Relaxed structures: CuAu(101) on SiO2(111) (α-cristobalite structure)

The metal film is strained to fit the substrate, and the learned potential PET-MAD placed it. DFT then relaxed the substrate's upper half and the film's two nearest planes, with the rest of the film rigid.

The strained film alone (36 Au and 36 Cu atoms), relaxed in r2SCAN+rVV10:
72
Lattice="3.4627 7.5825 0 -10.388 7.5825 0 0 0 32.4704" pbc="T T F"
Au -2.421 5.036 19.32
Au -6.202 6.686 19.341
Au -1.262 7.558 19.335
Au -5.05 9.213 19.332
Au -0.111 10.087 19.339
Au -3.9 11.742 19.342
Au 0.3 0.808 20.1
Cu -1.11 2.95 20.125
Au 1.461 3.33 20.103
Cu -4.888 4.595 20.13
Cu 0.042 5.47 20.129
Au 2.616 5.859 20.101
Cu -3.731 7.122 20.131
Cu 1.206 8.004 20.131
Cu -7.514 8.769 20.136
Cu -2.582 9.647 20.13
Cu -6.356 11.299 20.133
Cu -5.203 13.836 20.138
Cu -3.012 3.787 21.625
Cu -6.752 5.407 21.638
Cu -1.866 6.297 21.639
Cu -5.596 7.939 21.634
Cu -0.71 8.826 21.629
Cu -4.442 10.464 21.637
Cu 0.891 2.07 22.401
Cu 2.043 4.592 22.392
Cu 3.195 7.122 22.391
Au -1.73 1.699 22.451
Au -0.571 4.221 22.452
Au -4.309 5.857 22.492
Au 0.582 6.749 22.451
Au -8.041 7.492 22.453
Au -3.152 8.383 22.491
Au -6.886 10.019 22.451
Au -1.993 10.909 22.49
Au -5.735 12.547 22.452
Au 0.267 0.818 24.704
Cu -1.08 2.924 24.704
Au 1.421 3.346 24.704
Cu -4.927 4.609 24.704
Au -2.426 5.031 24.704
Cu 0.074 5.452 24.704
Au 2.575 5.873 24.704
Au -6.274 6.716 24.704
Cu -3.773 7.137 24.704
Au -1.272 7.558 24.704
Cu 1.228 7.979 24.704
Cu -7.62 8.822 24.704
Au -5.12 9.243 24.704
Cu -2.619 9.664 24.704
Au -0.118 10.086 24.704
Cu -6.466 11.349 24.704
Au -3.966 11.771 24.704
Cu -5.312 13.877 24.704
Au -2.067 1.84 26.921
Cu 0.434 2.262 26.92
Cu -3.414 3.947 26.92
Au -0.913 4.368 26.921
Cu 1.588 4.789 26.92
Cu -7.261 5.631 26.92
Au -4.76 6.053 26.921
Cu -2.259 6.474 26.92
Au 0.241 6.895 26.921
Cu 2.742 7.316 26.92
Au -8.608 7.738 26.921
Cu -6.107 8.159 26.92
Au -3.606 8.58 26.921
Cu -1.105 9.001 26.92
Au -7.453 10.265 26.921
Cu -4.953 10.687 26.92
Au -2.452 11.108 26.921
Au -6.299 12.793 26.921

The substrate's slab alone (64 O and 32 Si atoms), relaxed in r2SCAN+rVV10:
96
Lattice="3.4627 7.5825 0 -10.388 7.5825 0 0 0 32.4704" pbc="T T F"
O -2.411 3.784 5.529
O -7.701 6.009 5.5
O -0.775 6.009 5.5
O -5.874 11.367 5.529
Si -2.127 5.378 5.773
Si -5.589 12.96 5.773
O -1.011 1.303 6.311
O -3.414 6.261 6.253
O -4.474 8.885 6.311
O -6.877 13.843 6.253
Si -2.056 2.553 6.587
Si -5.518 10.136 6.587
O -6.952 9.458 6.882
O -0.027 9.458 6.882
Si -3.734 7.641 7.12
Si 3.191 7.641 7.12
O -9.209 8.147 7.672
O -2.284 8.147 7.672
O 1.288 3.142 7.767
O -1.386 3.483 7.755
O -2.175 10.724 7.767
O -4.848 11.066 7.755
Si -8.193 9.394 7.913
Si -1.268 9.394 7.913
O -4.711 7.22 8.347
O 2.214 7.22 8.347
Si 0.019 3.789 8.517
Si -3.444 11.372 8.517
O -6.625 5.366 8.651
O 0.3 5.366 8.651
Si -5.535 6.3 9.413
Si 1.39 6.3 9.413
O -7.479 9.394 9.361
O -0.554 9.394 9.361
O -0.203 3.077 9.959
O -3.666 10.66 9.959
O -4.538 5.367 10.265
O 2.387 5.367 10.265
O -6.409 7.231 10.412
O 0.516 7.231 10.412
Si -6.932 8.723 10.718
Si -0.007 8.723 10.718
O -2.21 4.555 10.861
O -5.673 12.137 10.861
Si -1.303 3.244 11.119
Si -4.766 10.826 11.119
O -2.21 1.932 11.377
O -5.673 9.515 11.377
Si -3.463 5.339 11.508
Si -6.925 12.921 11.508
O -8.101 8.747 11.8
O -1.176 8.747 11.8
O -2.889 6.787 11.879
O -6.351 14.37 11.879
O -0.466 3.417 12.506
O -3.929 10.999 12.506
O -4.311 4.766 12.754
Si -8.896 7.754 12.78
Si -1.971 7.754 12.78
O -7.774 12.349 12.754
O 0.463 1.091 13.596
O -3 8.673 13.596
O -7.862 6.953 13.718
O -0.937 6.953 13.718
Si 0.001 2.612 13.821
Si -3.461 10.195 13.821
Si -4.858 4.79 14.292
Si 2.067 4.79 14.292
O 1.197 3.441 14.521
O -2.266 11.023 14.521
O -1.276 2.414 14.793
O -5.704 6.073 14.797
O 1.221 6.073 14.797
O -4.738 9.996 14.793
O -3.446 4.674 15.104
O -6.909 12.256 15.104
Si -7.223 6.8 15.224
Si -0.298 6.8 15.224
O -6.441 8.196 15.828
O 0.484 8.196 15.828
O -0.936 5.356 15.924
O -4.398 12.939 15.924
O -8.724 7.7 15.954
O -1.798 7.7 15.954
Si -1.893 1.751 16.117
Si -5.355 9.334 16.117
Si -2.371 4.687 16.299
Si -5.834 12.27 16.299
Si -10.008 7.342 16.724
Si -3.083 7.342 16.724
O -2.289 3.155 16.928
O -5.752 10.738 16.928
O -0.72 0.872 16.973
O -4.183 8.455 16.973
O -3.132 5.852 17.315
O -6.595 13.434 17.315

The strained film alone (36 Au and 36 Cu atoms), relaxed in r2SCAN+rVV10:
72
Lattice="3.4627 7.5825 0 -10.388 7.5825 0 0 0 32.4704" pbc="T T F"
Au -0.757 0.963 18.627
Au 0.397 3.49 18.627
Au -3.451 5.175 18.627
Au 1.551 6.018 18.627
Au -7.298 6.86 18.627
Au -2.296 7.703 18.627
Au -6.144 9.388 18.627
Au -1.142 10.23 18.627
Au -4.99 11.915 18.627
Cu -2.1 3.068 19.285
Cu -5.948 4.753 19.285
Cu -0.946 5.596 19.285
Cu -4.793 7.281 19.285
Cu 0.208 8.123 19.285
Cu -8.641 8.966 19.285
Cu -3.639 9.808 19.285
Cu -7.486 11.493 19.285
Cu -6.332 14.021 19.285
Cu -0.157 2.215 20.962
Cu -4.004 3.9 20.962
Cu 0.997 4.743 20.962
Cu -2.85 6.428 20.962
Cu 2.152 7.27 20.962
Cu -6.697 8.113 20.962
Cu -1.696 8.955 20.962
Cu -5.543 10.64 20.962
Cu -4.389 13.168 20.962
Au -1.503 4.321 21.591
Au -5.35 6.006 21.591
Au -0.349 6.848 21.591
Au -9.198 7.691 21.591
Au -4.196 8.533 21.591
Au 0.806 9.376 21.591
Au -8.043 10.218 21.591
Au -3.042 11.061 21.591
Au -6.889 12.746 21.591
Au -0.804 0.98 23.81
Cu -2.151 3.086 23.81
Au 0.35 3.508 23.81
Cu -5.998 4.771 23.81
Au -3.497 5.193 23.81
Cu -0.996 5.614 23.81
Au 1.504 6.035 23.81
Au -7.345 6.878 23.81
Cu -4.844 7.299 23.81
Au -2.343 7.72 23.81
Cu 0.158 8.141 23.81
Cu -8.691 8.984 23.81
Au -6.19 9.405 23.81
Cu -3.69 9.826 23.81
Au -1.189 10.248 23.81
Cu -7.537 11.511 23.81
Au -5.036 11.933 23.81
Cu -6.383 14.039 23.81
Cu -0.637 2.424 26.026
Cu -4.484 4.109 26.026
Au -1.983 4.53 26.026
Cu 0.517 4.951 26.026
Au -5.831 6.215 26.026
Cu -3.33 6.636 26.026
Au -0.829 7.057 26.026
Cu 1.672 7.479 26.026
Au -9.678 7.9 26.026
Cu -7.177 8.321 26.026
Au -4.677 8.742 26.026
Cu -2.176 9.164 26.026
Au 0.325 9.585 26.026
Au -8.524 10.427 26.026
Cu -6.023 10.849 26.026
Au -3.522 11.27 26.026
Au -7.37 12.955 26.026
Cu -4.869 13.376 26.026
